Relaxed structures from a DFT study of an adlayer of atomic Sc on Al/Sc-terminated Al3Sc(111)

They can include metastable forms and reference structures, such as a clean host or a free molecule. Learned potentials proposed many of the starting structures, and made any amorphous part.

A slab (Al48Sc17), relaxed in rev-vdW-DF2 with the first 32 atoms held:
65
Lattice="11.5808 0 0 -5.7904 10.0292 0 0 0 25" pbc="T T F"
Sc 0 0 6
Al 2.895 0 6
Sc 5.79 0 6
Al 8.686 0 6
Al -1.448 2.507 6
Al 1.448 2.507 6
Al 4.343 2.507 6
Al 7.238 2.507 6
Sc -2.895 5.015 6
Al 0 5.015 6
Sc 2.895 5.015 6
Al 5.79 5.015 6
Al -4.343 7.522 6
Al -1.448 7.522 6
Al 1.448 7.522 6
Al 4.343 7.522 6
Al 1.448 0.836 8.364
Al 4.343 0.836 8.364
Al 7.238 0.836 8.364
Al 10.133 0.836 8.364
Sc 0 3.343 8.364
Al 2.895 3.343 8.364
Sc 5.79 3.343 8.364
Al 8.686 3.343 8.364
Al -1.448 5.85 8.364
Al 1.448 5.85 8.364
Al 4.343 5.85 8.364
Al 7.238 5.85 8.364
Sc -2.895 8.358 8.364
Al 0 8.358 8.364
Sc 2.895 8.358 8.364
Al 5.79 8.358 8.364
Sc 2.897 1.676 10.706
Sc 8.679 1.675 10.707
Sc 5.788 6.682 10.706
Al -0.004 1.71 10.767
Al 5.786 1.699 10.791
Al -1.444 4.163 10.758
Al 1.439 4.163 10.756
Al 4.357 4.171 10.784
Al 7.212 4.169 10.791
Al -2.91 6.705 10.763
Sc -0.002 6.687 10.764
Al 2.904 6.701 10.756
Al -4.317 9.179 10.761
Al -1.471 9.197 10.763
Al 1.463 9.198 10.758
Al 4.307 9.178 10.767
Sc 11.579 0 13.044
Al -0.006 4.827 13.118
Sc -2.863 5.034 13.103
Sc 2.854 5.038 13.107
Al -1.606 7.613 13.131
Al 1.607 7.621 13.117
Sc 0 9.992 13.103
Al 2.865 0.019 13.242
Al 1.457 2.469 13.248
Al 4.38 7.532 13.247
Al 7.206 7.538 13.242
Al 8.703 0.023 13.253
Al 4.361 2.526 13.253
Al 7.218 2.519 13.261
Al 10.122 2.481 13.253
Al 5.783 4.989 13.253
Sc 0.023 6.674 15.121

A slab (Al48Sc17), relaxed in rev-vdW-DF2 with the first 32 atoms held:
65
Lattice="11.5808 0 0 -5.7904 10.0292 0 0 0 25" pbc="T T F"
Sc 0 0 6
Al 2.895 0 6
Sc 5.79 0 6
Al 8.686 0 6
Al -1.448 2.507 6
Al 1.448 2.507 6
Al 4.343 2.507 6
Al 7.238 2.507 6
Sc -2.895 5.015 6
Al 0 5.015 6
Sc 2.895 5.015 6
Al 5.79 5.015 6
Al -4.343 7.522 6
Al -1.448 7.522 6
Al 1.448 7.522 6
Al 4.343 7.522 6
Al 1.448 0.836 8.364
Al 4.343 0.836 8.364
Al 7.238 0.836 8.364
Al 10.133 0.836 8.364
Sc 0 3.343 8.364
Al 2.895 3.343 8.364
Sc 5.79 3.343 8.364
Al 8.686 3.343 8.364
Al -1.448 5.85 8.364
Al 1.448 5.85 8.364
Al 4.343 5.85 8.364
Al 7.238 5.85 8.364
Sc -2.895 8.358 8.364
Al 0 8.358 8.364
Sc 2.895 8.358 8.364
Al 5.79 8.358 8.364
Sc 2.891 1.674 10.712
Sc 8.682 1.682 10.717
Sc -0.011 6.684 10.718
Al 2.891 6.698 10.743
Sc 5.797 6.682 10.719
Al 1.452 9.191 10.746
Al 4.331 9.191 10.743
Al 0.002 1.7 10.779
Al 5.78 1.702 10.782
Al -1.424 4.165 10.767
Al 1.423 4.163 10.779
Al 4.359 4.161 10.777
Al 7.209 4.165 10.77
Al -2.898 6.718 10.769
Al -4.319 9.188 10.777
Al -1.479 9.187 10.782
Al 8.681 0.109 13.141
Sc -2.896 5.015 13.056
Sc 2.894 5.044 13.092
Al 1.351 7.471 13.144
Al 4.436 7.467 13.143
Sc 0.024 10.015 13.096
Sc 5.764 10.014 13.092
Al -1.417 2.538 13.244
Al 7.209 2.54 13.241
Al -0.011 4.972 13.243
Al 5.794 4.967 13.233
Al -4.3 7.542 13.233
Al -1.49 7.531 13.241
Al 1.44 2.511 13.259
Al 4.348 2.52 13.261
Al -2.903 10.018 13.261
Sc 2.885 8.367 15.21

A slab (Al48Sc20), relaxed in rev-vdW-DF2 with the first 32 atoms held:
68
Lattice="11.5808 0 0 -5.7904 10.0292 0 0 0 25" pbc="T T F"
Sc 0 0 6
Al 2.895 0 6
Sc 5.79 0 6
Al 8.686 0 6
Al -1.448 2.507 6
Al 1.448 2.507 6
Al 4.343 2.507 6
Al 7.238 2.507 6
Sc -2.895 5.015 6
Al 0 5.015 6
Sc 2.895 5.015 6
Al 5.79 5.015 6
Al -4.343 7.522 6
Al -1.448 7.522 6
Al 1.448 7.522 6
Al 4.343 7.522 6
Al 1.448 0.836 8.364
Al 4.343 0.836 8.364
Al 7.238 0.836 8.364
Al 10.133 0.836 8.364
Sc 0 3.343 8.364
Al 2.895 3.343 8.364
Sc 5.79 3.343 8.364
Al 8.686 3.343 8.364
Al -1.448 5.85 8.364
Al 1.448 5.85 8.364
Al 4.343 5.85 8.364
Al 7.238 5.85 8.364
Sc -2.895 8.358 8.364
Al 0 8.358 8.364
Sc 2.895 8.358 8.364
Al 5.79 8.358 8.364
Al 0.01 1.669 10.746
Sc 2.898 1.67 10.703
Sc 8.675 1.678 10.728
Al -1.464 4.188 10.733
Al 1.455 4.171 10.746
Sc -0.011 6.692 10.728
Al 2.906 6.684 10.746
Sc 5.793 6.685 10.703
Al 1.431 9.203 10.733
Al 4.35 9.185 10.746
Al 5.767 1.687 10.796
Al 4.355 4.172 10.802
Al 7.213 4.191 10.796
Al -2.918 6.702 10.796
Al -4.331 9.187 10.802
Al -1.473 9.206 10.796
Al -1.377 2.536 13.014
Al 0.01 4.939 13.014
Al 1.519 7.551 13.014
Al 2.906 9.953 13.014
Al 1.515 2.469 13.138
Al 7.093 2.591 13.119
Al 4.41 7.483 13.138
Al -1.593 7.606 13.119
Sc 11.523 0.033 13.204
Sc -2.842 4.984 13.217
Sc 2.838 5.048 13.204
Sc 0.053 9.999 13.217
Al 2.879 0.011 13.258
Al 4.325 2.516 13.258
Al 5.774 5.025 13.258
Al 7.221 7.531 13.258
Sc 8.705 1.661 15.193
Sc 0.019 6.675 15.193
Sc -0.043 3.368 15.296
Sc 2.852 8.383 15.296

A slab (Al48Sc20, net moment 0.8 μB), relaxed in rev-vdW-DF2 with the first 32 atoms held:
68
Lattice="11.5808 0 0 -5.7904 10.0292 0 0 0 25" pbc="T T F"
Sc 0 0 6
Al 2.895 0 6
Sc 5.79 0 6
Al 8.686 0 6
Al -1.448 2.507 6
Al 1.448 2.507 6
Al 4.343 2.507 6
Al 7.238 2.507 6
Sc -2.895 5.015 6
Al 0 5.015 6
Sc 2.895 5.015 6
Al 5.79 5.015 6
Al -4.343 7.522 6
Al -1.448 7.522 6
Al 1.448 7.522 6
Al 4.343 7.522 6
Al 1.448 0.836 8.364
Al 4.343 0.836 8.364
Al 7.238 0.836 8.364
Al 10.133 0.836 8.364
Sc 0 3.343 8.364
Al 2.895 3.343 8.364
Sc 5.79 3.343 8.364
Al 8.686 3.343 8.364
Al -1.448 5.85 8.364
Al 1.448 5.85 8.364
Al 4.343 5.85 8.364
Al 7.238 5.85 8.364
Sc -2.895 8.358 8.364
Al 0 8.358 8.364
Sc 2.895 8.358 8.364
Al 5.79 8.358 8.364
Al 0 1.666 10.737
Sc 2.894 1.67 10.714
Sc 8.674 1.673 10.739
Al -1.469 4.186 10.74
Al 1.448 4.17 10.734
Sc 0.001 6.691 10.717
Sc 5.784 6.686 10.702
Al -1.449 9.211 10.748
Al 5.78 1.686 10.79
Al 4.366 4.172 10.79
Al 7.221 4.187 10.809
Al -2.917 6.668 10.756
Al 2.908 6.701 10.763
Al -4.342 9.185 10.773
Al 1.455 9.2 10.772
Al 4.332 9.185 10.781
Al -1.374 2.535 13.011
Al 0.028 4.95 13.01
Al -1.521 7.567 12.999
Al 1.499 2.497 13.127
Al 7.098 2.582 13.148
Sc 2.849 5.023 13.135
Al 7.153 7.489 13.15
Al 1.557 7.569 13.09
Sc -0.013 0.037 13.196
Al 2.884 0.053 13.18
Al 4.336 2.53 13.233
Al 4.354 7.505 13.224
Al 2.906 9.932 13.164
Sc -0.01 9.994 13.203
Sc -2.822 5.013 13.32
Al 5.755 5.022 13.264
Sc 8.751 1.796 15.22
Sc -0.045 6.681 15.188
Sc -0.063 3.394 15.298
Sc -2.843 8.224 15.292

A slab (Al48Sc20, net moment 2.7 μB), relaxed in rev-vdW-DF2 with the first 32 atoms held:
68
Lattice="11.5808 0 0 -5.7904 10.0292 0 0 0 25" pbc="T T F"
Sc 0 0 6
Al 2.895 0 6
Sc 5.79 0 6
Al 8.686 0 6
Al -1.448 2.507 6
Al 1.448 2.507 6
Al 4.343 2.507 6
Al 7.238 2.507 6
Sc -2.895 5.015 6
Al 0 5.015 6
Sc 2.895 5.015 6
Al 5.79 5.015 6
Al -4.343 7.522 6
Al -1.448 7.522 6
Al 1.448 7.522 6
Al 4.343 7.522 6
Al 1.448 0.836 8.364
Al 4.343 0.836 8.364
Al 7.238 0.836 8.364
Al 10.133 0.836 8.364
Sc 0 3.343 8.364
Al 2.895 3.343 8.364
Sc 5.79 3.343 8.364
Al 8.686 3.343 8.364
Al -1.448 5.85 8.364
Al 1.448 5.85 8.364
Al 4.343 5.85 8.364
Al 7.238 5.85 8.364
Sc -2.895 8.358 8.364
Al 0 8.358 8.364
Sc 2.895 8.358 8.364
Al 5.79 8.358 8.364
Sc 2.893 1.675 10.72
Sc 8.677 1.676 10.721
Al -1.472 4.17 10.74
Al 1.464 4.172 10.74
Al -2.922 6.677 10.741
Sc -0.006 6.689 10.708
Al 2.909 6.675 10.741
Sc 5.786 6.686 10.72
Al -1.453 9.221 10.741
Al 1.443 9.219 10.741
Al -0.005 1.683 10.76
Al 5.784 1.696 10.816
Al 4.358 4.17 10.81
Al 7.214 4.172 10.816
Al -4.338 9.191 10.761
Al 4.331 9.192 10.76
Al -0.006 4.931 12.979
Al -1.533 7.571 12.975
Al 1.517 7.569 12.979
Sc 11.579 0 13.165
Al 2.886 0.063 13.159
Al 8.682 0.059 13.162
Al 1.492 2.484 13.154
Al 10.08 2.48 13.162
Sc -2.837 5.056 13.223
Sc 2.827 5.053 13.215
Al 4.385 7.495 13.154
Al 7.179 7.497 13.159
Sc -0.008 9.958 13.222
Al 4.369 2.53 13.261
Al 7.195 2.532 13.254
Al 5.783 4.98 13.261
Sc -0.008 6.69 15.158
Sc -0.007 3.489 15.298
Sc -2.787 8.296 15.292
Sc 2.765 8.291 15.298

A slab (Al48Sc20), relaxed in rev-vdW-DF2 with the first 32 atoms held:
68
Lattice="11.5808 0 0 -5.7904 10.0292 0 0 0 25" pbc="T T F"
Sc 0 0 6
Al 2.895 0 6
Sc 5.79 0 6
Al 8.686 0 6
Al -1.448 2.507 6
Al 1.448 2.507 6
Al 4.343 2.507 6
Al 7.238 2.507 6
Sc -2.895 5.015 6
Al 0 5.015 6
Sc 2.895 5.015 6
Al 5.79 5.015 6
Al -4.343 7.522 6
Al -1.448 7.522 6
Al 1.448 7.522 6
Al 4.343 7.522 6
Al 1.448 0.836 8.364
Al 4.343 0.836 8.364
Al 7.238 0.836 8.364
Al 10.133 0.836 8.364
Sc 0 3.343 8.364
Al 2.895 3.343 8.364
Sc 5.79 3.343 8.364
Al 8.686 3.343 8.364
Al -1.448 5.85 8.364
Al 1.448 5.85 8.364
Al 4.343 5.85 8.364
Al 7.238 5.85 8.364
Sc -2.895 8.358 8.364
Al 0 8.358 8.364
Sc 2.895 8.358 8.364
Al 5.79 8.358 8.364
Al -0.005 1.658 10.725
Sc 2.899 1.669 10.723
Sc 8.674 1.668 10.722
Al -1.465 4.189 10.723
Al 1.457 4.19 10.726
Sc -0.003 6.698 10.722
Sc 5.79 6.686 10.693
Al 5.786 1.679 10.779
Al 4.357 4.192 10.794
Al 7.219 4.192 10.796
Al -2.916 6.695 10.795
Al 2.908 6.694 10.794
Al -4.347 9.175 10.794
Al -1.456 9.193 10.778
Al 1.449 9.193 10.779
Al 4.342 9.179 10.793
Al -1.401 2.538 12.984
Al 1.397 2.537 12.978
Al -0.004 4.958 12.985
Al 4.426 2.58 13.139
Al 7.148 2.574 13.136
Al -1.554 7.562 13.135
Al 1.546 7.568 13.134
Al -2.917 9.918 13.138
Al 2.905 9.92 13.134
Sc 5.783 0.002 13.197
Sc -0.003 0.077 13.233
Sc -2.839 4.98 13.229
Sc 2.827 4.979 13.234
Al 4.375 7.503 13.248
Al 5.782 5.049 13.272
Al 7.202 7.511 13.271
Sc 2.78 1.735 15.203
Sc 8.801 1.733 15.21
Sc 0.003 6.557 15.21
Sc 0.003 3.34 15.258

A slab (Al48Sc22), relaxed in rev-vdW-DF2 with the first 32 atoms held:
70
Lattice="11.5808 0 0 -5.7904 10.0292 0 0 0 25" pbc="T T F"
Sc 0 0 6
Al 2.895 0 6
Sc 5.79 0 6
Al 8.686 0 6
Al -1.448 2.507 6
Al 1.448 2.507 6
Al 4.343 2.507 6
Al 7.238 2.507 6
Sc -2.895 5.015 6
Al 0 5.015 6
Sc 2.895 5.015 6
Al 5.79 5.015 6
Al -4.343 7.522 6
Al -1.448 7.522 6
Al 1.448 7.522 6
Al 4.343 7.522 6
Al 1.448 0.836 8.364
Al 4.343 0.836 8.364
Al 7.238 0.836 8.364
Al 10.133 0.836 8.364
Sc 0 3.343 8.364
Al 2.895 3.343 8.364
Sc 5.79 3.343 8.364
Al 8.686 3.343 8.364
Al -1.448 5.85 8.364
Al 1.448 5.85 8.364
Al 4.343 5.85 8.364
Al 7.238 5.85 8.364
Sc -2.895 8.358 8.364
Al 0 8.358 8.364
Sc 2.895 8.358 8.364
Al 5.79 8.358 8.364
Sc 2.894 1.679 10.709
Sc 8.674 1.679 10.71
Al -1.474 4.189 10.742
Al 1.46 4.187 10.749
Sc -0.007 6.694 10.711
Sc 5.787 6.685 10.7
Al -0.004 1.656 10.759
Al 5.785 1.681 10.815
Al 4.35 4.186 10.804
Al 7.217 4.186 10.808
Al -2.92 6.684 10.765
Al 2.909 6.68 10.768
Al -4.364 9.197 10.772
Al -1.439 9.217 10.762
Al 1.424 9.217 10.757
Al 4.357 9.195 10.776
Al -1.422 2.541 13.013
Al 1.408 2.538 13.016
Al -0.008 4.956 13.009
Al -1.528 7.555 13.022
Al 1.521 7.554 13.016
Al -2.911 9.987 13.038
Al 2.898 9.977 13.027
Al 4.418 2.576 13.142
Al 7.15 2.576 13.136
Al 4.386 7.49 13.137
Al 7.169 7.49 13.146
Sc -2.847 5.021 13.292
Sc 2.826 5.015 13.3
Al 5.781 5.032 13.259
Sc -0.007 0.065 13.414
Sc -0.005 9.984 13.402
Sc 8.74 1.639 15.228
Sc 2.834 1.659 15.237
Sc 0.01 6.702 15.19
Sc -0.019 3.33 15.279
Sc -2.87 8.383 15.305
Sc 2.843 8.398 15.3

A slab (Al48Sc22), relaxed in rev-vdW-DF2 with the first 32 atoms held:
70
Lattice="11.5808 0 0 -5.7904 10.0292 0 0 0 25" pbc="T T F"
Sc 0 0 6
Al 2.895 0 6
Sc 5.79 0 6
Al 8.686 0 6
Al -1.448 2.507 6
Al 1.448 2.507 6
Al 4.343 2.507 6
Al 7.238 2.507 6
Sc -2.895 5.015 6
Al 0 5.015 6
Sc 2.895 5.015 6
Al 5.79 5.015 6
Al -4.343 7.522 6
Al -1.448 7.522 6
Al 1.448 7.522 6
Al 4.343 7.522 6
Al 1.448 0.836 8.364
Al 4.343 0.836 8.364
Al 7.238 0.836 8.364
Al 10.133 0.836 8.364
Sc 0 3.343 8.364
Al 2.895 3.343 8.364
Sc 5.79 3.343 8.364
Al 8.686 3.343 8.364
Al -1.448 5.85 8.364
Al 1.448 5.85 8.364
Al 4.343 5.85 8.364
Al 7.238 5.85 8.364
Sc -2.895 8.358 8.364
Al 0 8.358 8.364
Sc 2.895 8.358 8.364
Al 5.79 8.358 8.364
Sc 2.89 1.667 10.732
Al 5.794 1.685 10.715
Sc 8.683 1.673 10.723
Al -2.908 6.68 10.744
Sc -0.01 6.69 10.732
Sc 5.777 6.682 10.726
Al -4.358 9.193 10.743
Al -1.469 9.185 10.718
Al 1.461 9.194 10.716
Al -0.006 1.698 10.792
Al -1.435 4.167 10.786
Al 1.431 4.172 10.802
Al 4.322 4.19 10.771
Al 7.233 4.182 10.772
Al 2.891 6.669 10.77
Al 4.335 9.196 10.772
Sc 5.795 0.012 13.013
Al 4.386 2.536 13.05
Al 7.294 2.508 13.135
Al 7.2 7.507 13.099
Al -1.506 7.565 13.065
Al 1.483 7.557 13.052
Al -2.896 9.96 13.07
Al 8.703 0.065 13.158
Al 1.357 2.542 13.161
Al -0.019 4.924 13.158
Al 5.799 5.035 13.203
Sc -2.886 5.056 13.187
Al 4.358 7.529 13.188
Sc -5.76 10.026 13.191
Al 10.127 2.512 13.26
Sc 2.888 5.02 13.299
Sc 2.959 1.597 15.324
Sc -0.034 6.764 15.322
Sc 5.727 3.169 15.369
Sc -2.955 8.322 15.383
Sc 2.718 8.376 15.369
Sc -0.346 9.816 15.883

A slab (Al48Sc22), relaxed in rev-vdW-DF2 with the first 32 atoms held:
70
Lattice="11.5808 0 0 -5.7904 10.0292 0 0 0 25" pbc="T T F"
Sc 0 0 6
Al 2.895 0 6
Sc 5.79 0 6
Al 8.686 0 6
Al -1.448 2.507 6
Al 1.448 2.507 6
Al 4.343 2.507 6
Al 7.238 2.507 6
Sc -2.895 5.015 6
Al 0 5.015 6
Sc 2.895 5.015 6
Al 5.79 5.015 6
Al -4.343 7.522 6
Al -1.448 7.522 6
Al 1.448 7.522 6
Al 4.343 7.522 6
Al 1.448 0.836 8.364
Al 4.343 0.836 8.364
Al 7.238 0.836 8.364
Al 10.133 0.836 8.364
Sc 0 3.343 8.364
Al 2.895 3.343 8.364
Sc 5.79 3.343 8.364
Al 8.686 3.343 8.364
Al -1.448 5.85 8.364
Al 1.448 5.85 8.364
Al 4.343 5.85 8.364
Al 7.238 5.85 8.364
Sc -2.895 8.358 8.364
Al 0 8.358 8.364
Sc 2.895 8.358 8.364
Al 5.79 8.358 8.364
Sc 2.892 1.677 10.71
Sc 8.679 1.675 10.709
Sc -0.007 6.69 10.714
Sc 5.784 6.686 10.71
Al -0.005 1.65 10.771
Al 5.788 1.676 10.782
Al -1.458 4.188 10.762
Al 1.446 4.189 10.766
Al 4.337 4.182 10.778
Al 7.233 4.179 10.782
Al -2.897 6.683 10.765
Al 2.886 6.683 10.766
Al -4.368 9.208 10.764
Al -1.446 9.197 10.765
Al 1.435 9.198 10.762
Al 4.359 9.208 10.771
Al -1.413 2.546 13.041
Al 1.399 2.545 13.033
Al -4.3 7.543 13.037
Al 4.286 7.544 13.033
Al -2.892 9.981 13.037
Al 2.879 9.979 13.041
Al 7.168 2.548 13.112
Al 4.411 2.552 13.108
Al 5.786 4.934 13.107
Al -0.01 5.057 13.139
Al -1.431 7.513 13.143
Al 1.406 7.509 13.14
Sc 5.786 0.013 13.282
Sc 2.893 5.015 13.285
Sc 8.672 5.013 13.282
Sc 11.574 0.004 13.545
Sc 8.726 1.648 15.239
Sc 2.853 1.664 15.232
Sc 5.777 6.725 15.232
Sc 0.004 3.27 15.312
Sc -2.991 8.413 15.316
Sc 2.961 8.39 15.313

A slab (Al48Sc22), relaxed in rev-vdW-DF2 with the first 32 atoms held:
70
Lattice="11.5808 0 0 -5.7904 10.0292 0 0 0 25" pbc="T T F"
Sc 0 0 6
Al 2.895 0 6
Sc 5.79 0 6
Al 8.686 0 6
Al -1.448 2.507 6
Al 1.448 2.507 6
Al 4.343 2.507 6
Al 7.238 2.507 6
Sc -2.895 5.015 6
Al 0 5.015 6
Sc 2.895 5.015 6
Al 5.79 5.015 6
Al -4.343 7.522 6
Al -1.448 7.522 6
Al 1.448 7.522 6
Al 4.343 7.522 6
Al 1.448 0.836 8.364
Al 4.343 0.836 8.364
Al 7.238 0.836 8.364
Al 10.133 0.836 8.364
Sc 0 3.343 8.364
Al 2.895 3.343 8.364
Sc 5.79 3.343 8.364
Al 8.686 3.343 8.364
Al -1.448 5.85 8.364
Al 1.448 5.85 8.364
Al 4.343 5.85 8.364
Al 7.238 5.85 8.364
Sc -2.895 8.358 8.364
Al 0 8.358 8.364
Sc 2.895 8.358 8.364
Al 5.79 8.358 8.364
Sc 2.894 1.673 10.742
Al 5.792 1.729 10.726
Sc 8.676 1.662 10.738
Al -2.897 6.68 10.741
Sc -0.001 6.688 10.717
Sc 5.786 6.688 10.729
Al -4.364 9.209 10.749
Al -1.481 9.184 10.693
Al 1.485 9.188 10.724
Al -0.012 1.692 10.829
Al -1.45 4.157 10.788
Al 1.449 4.172 10.805
Al 4.324 4.186 10.79
Al 7.247 4.175 10.772
Al 2.891 6.673 10.757
Al 4.347 9.219 10.772
Sc 5.755 0.026 12.921
Al -4.28 7.554 13.04
Al 4.272 7.598 13.044
Al -2.887 9.951 13.031
Al -0.018 4.905 13.096
Al 5.81 4.889 13.092
Al -1.449 7.555 13.055
Al 1.447 7.594 13.079
Al 1.376 2.548 13.219
Al 4.427 2.561 13.193
Sc -2.895 5.081 13.208
Al 8.635 0.083 13.302
Al 7.247 2.508 13.254
Al 10.1 2.508 13.292
Sc 2.898 5.096 13.301
Sc -5.758 9.992 13.306
Sc 5.776 6.679 15.203
Sc 2.952 1.468 15.308
Sc 0.001 6.607 15.316
Sc 2.882 8.143 15.405
Sc -2.835 8.322 15.371
Sc -0.002 9.649 15.69

A slab (Al48Sc24), relaxed in rev-vdW-DF2 with the first 32 atoms held:
72
Lattice="11.5808 0 0 -5.7904 10.0292 0 0 0 25" pbc="T T F"
Sc 0 0 6
Al 2.895 0 6
Sc 5.79 0 6
Al 8.686 0 6
Al -1.448 2.507 6
Al 1.448 2.507 6
Al 4.343 2.507 6
Al 7.238 2.507 6
Sc -2.895 5.015 6
Al 0 5.015 6
Sc 2.895 5.015 6
Al 5.79 5.015 6
Al -4.343 7.522 6
Al -1.448 7.522 6
Al 1.448 7.522 6
Al 4.343 7.522 6
Al 1.448 0.836 8.364
Al 4.343 0.836 8.364
Al 7.238 0.836 8.364
Al 10.133 0.836 8.364
Sc 0 3.343 8.364
Al 2.895 3.343 8.364
Sc 5.79 3.343 8.364
Al 8.686 3.343 8.364
Al -1.448 5.85 8.364
Al 1.448 5.85 8.364
Al 4.343 5.85 8.364
Al 7.238 5.85 8.364
Sc -2.895 8.358 8.364
Al 0 8.358 8.364
Sc 2.895 8.358 8.364
Al 5.79 8.358 8.364
Sc 2.892 1.673 10.715
Al 5.785 1.688 10.724
Sc 8.675 1.673 10.719
Sc -0.007 6.694 10.718
Sc 5.786 6.689 10.715
Al -1.465 9.19 10.724
Al 1.454 9.19 10.719
Al -0.003 1.67 10.776
Al -1.462 4.187 10.768
Al 1.447 4.182 10.776
Al 4.33 4.202 10.777
Al 7.237 4.204 10.78
Al -2.917 6.674 10.78
Al 2.907 6.674 10.782
Al -4.37 9.193 10.777
Al 4.359 9.189 10.782
Sc 5.789 0.001 13.037
Al 7.178 2.552 13.045
Al -1.516 7.551 13.045
Al 1.505 7.55 13.043
Al 2.899 9.966 13.043
Al -1.423 2.531 13.067
Al 1.409 2.529 13.072
Al 4.384 2.548 13.053
Al -0.008 4.981 13.067
Al -2.91 9.973 13.053
Al 5.781 5.064 13.169
Al 4.369 7.507 13.163
Al 7.191 7.505 13.169
Sc -0.009 0.041 13.364
Sc -2.874 5.002 13.367
Sc 2.855 5.002 13.364
Sc 2.957 1.636 15.315
Sc 8.605 1.628 15.299
Sc -0.015 3.353 15.332
Sc -0.003 6.779 15.299
Sc 5.789 3.254 15.391
Sc -2.819 8.404 15.391
Sc 2.788 8.419 15.387
Sc 5.771 0.012 15.952

A slab (Al48Sc24), relaxed in rev-vdW-DF2 with the first 32 atoms held:
72
Lattice="11.5808 0 0 -5.7904 10.0292 0 0 0 25" pbc="T T F"
Sc 0 0 6
Al 2.895 0 6
Sc 5.79 0 6
Al 8.686 0 6
Al -1.448 2.507 6
Al 1.448 2.507 6
Al 4.343 2.507 6
Al 7.238 2.507 6
Sc -2.895 5.015 6
Al 0 5.015 6
Sc 2.895 5.015 6
Al 5.79 5.015 6
Al -4.343 7.522 6
Al -1.448 7.522 6
Al 1.448 7.522 6
Al 4.343 7.522 6
Al 1.448 0.836 8.364
Al 4.343 0.836 8.364
Al 7.238 0.836 8.364
Al 10.133 0.836 8.364
Sc 0 3.343 8.364
Al 2.895 3.343 8.364
Sc 5.79 3.343 8.364
Al 8.686 3.343 8.364
Al -1.448 5.85 8.364
Al 1.448 5.85 8.364
Al 4.343 5.85 8.364
Al 7.238 5.85 8.364
Sc -2.895 8.358 8.364
Al 0 8.358 8.364
Sc 2.895 8.358 8.364
Al 5.79 8.358 8.364
Sc 2.891 1.674 10.713
Al 5.787 1.69 10.722
Sc 8.679 1.672 10.715
Sc -0.004 6.691 10.715
Sc 5.783 6.69 10.722
Al -1.466 9.187 10.722
Al 1.454 9.19 10.721
Al -0.002 1.689 10.822
Al -1.444 4.177 10.817
Al 1.432 4.172 10.822
Al 4.313 4.195 10.764
Al 7.255 4.194 10.77
Al -2.9 6.664 10.771
Al 2.888 6.665 10.77
Al -4.371 9.211 10.764
Al 4.357 9.21 10.77
Sc 5.778 0.007 13.05
Al 4.373 2.534 13.04
Al 7.196 2.533 13.04
Al -1.491 7.546 13.04
Al 1.474 7.549 13.047
Al -2.903 9.99 13.04
Al 2.884 9.993 13.047
Al 5.782 4.942 13.052
Al -4.284 7.566 13.052
Al 4.272 7.563 13.057
Al -1.391 2.549 13.174
Al 1.384 2.544 13.169
Al -0.007 4.945 13.174
Sc 2.922 5.042 13.366
Sc 8.64 5.041 13.375
Sc 5.78 9.993 13.366
Sc 5.791 6.686 15.229
Sc 3.015 1.603 15.326
Sc 8.572 1.621 15.328
Sc -0.013 6.81 15.328
Sc 5.787 3.266 15.368
Sc -2.829 8.399 15.368
Sc 2.825 8.398 15.378
Sc 0.01 10.024 15.977

A slab (Al48Sc24), relaxed in rev-vdW-DF2 with the first 32 atoms held:
72
Lattice="11.5808 0 0 -5.7904 10.0292 0 0 0 25" pbc="T T F"
Sc 0 0 6
Al 2.895 0 6
Sc 5.79 0 6
Al 8.686 0 6
Al -1.448 2.507 6
Al 1.448 2.507 6
Al 4.343 2.507 6
Al 7.238 2.507 6
Sc -2.895 5.015 6
Al 0 5.015 6
Sc 2.895 5.015 6
Al 5.79 5.015 6
Al -4.343 7.522 6
Al -1.448 7.522 6
Al 1.448 7.522 6
Al 4.343 7.522 6
Al 1.448 0.836 8.364
Al 4.343 0.836 8.364
Al 7.238 0.836 8.364
Al 10.133 0.836 8.364
Sc 0 3.343 8.364
Al 2.895 3.343 8.364
Sc 5.79 3.343 8.364
Al 8.686 3.343 8.364
Al -1.448 5.85 8.364
Al 1.448 5.85 8.364
Al 4.343 5.85 8.364
Al 7.238 5.85 8.364
Sc -2.895 8.358 8.364
Al 0 8.358 8.364
Sc 2.895 8.358 8.364
Al 5.79 8.358 8.364
Sc 2.89 1.674 10.705
Sc 8.68 1.675 10.705
Sc -0.006 6.689 10.705
Sc 5.785 6.689 10.706
Al -0.004 1.655 10.778
Al 5.786 1.655 10.778
Al -1.475 4.194 10.77
Al 1.46 4.191 10.778
Al 4.315 4.194 10.77
Al 7.25 4.191 10.778
Al -2.899 6.669 10.778
Al 2.891 6.669 10.778
Al -4.37 9.209 10.77
Al -1.435 9.205 10.778
Al 1.42 9.209 10.77
Al 4.355 9.206 10.778
Al -1.411 2.536 13.037
Al 1.403 2.533 13.043
Al 4.379 2.536 13.037
Al 7.193 2.533 13.043
Al -0.007 4.967 13.037
Al 5.783 4.966 13.037
Al -1.493 7.547 13.043
Al 4.296 7.548 13.043
Al -4.306 7.551 13.038
Al 1.484 7.551 13.037
Al -2.903 9.982 13.038
Al 2.887 9.982 13.038
Sc 5.78 0.005 13.529
Sc 11.571 0.004 13.528
Sc 2.886 5.02 13.53
Sc 8.677 5.019 13.53
Sc 2.901 1.666 15.243
Sc 8.691 1.667 15.242
Sc 0.005 6.681 15.242
Sc 5.794 6.681 15.242
Sc -0.012 3.348 15.312
Sc 5.78 3.348 15.311
Sc -2.905 8.361 15.312
Sc 2.885 8.361 15.311
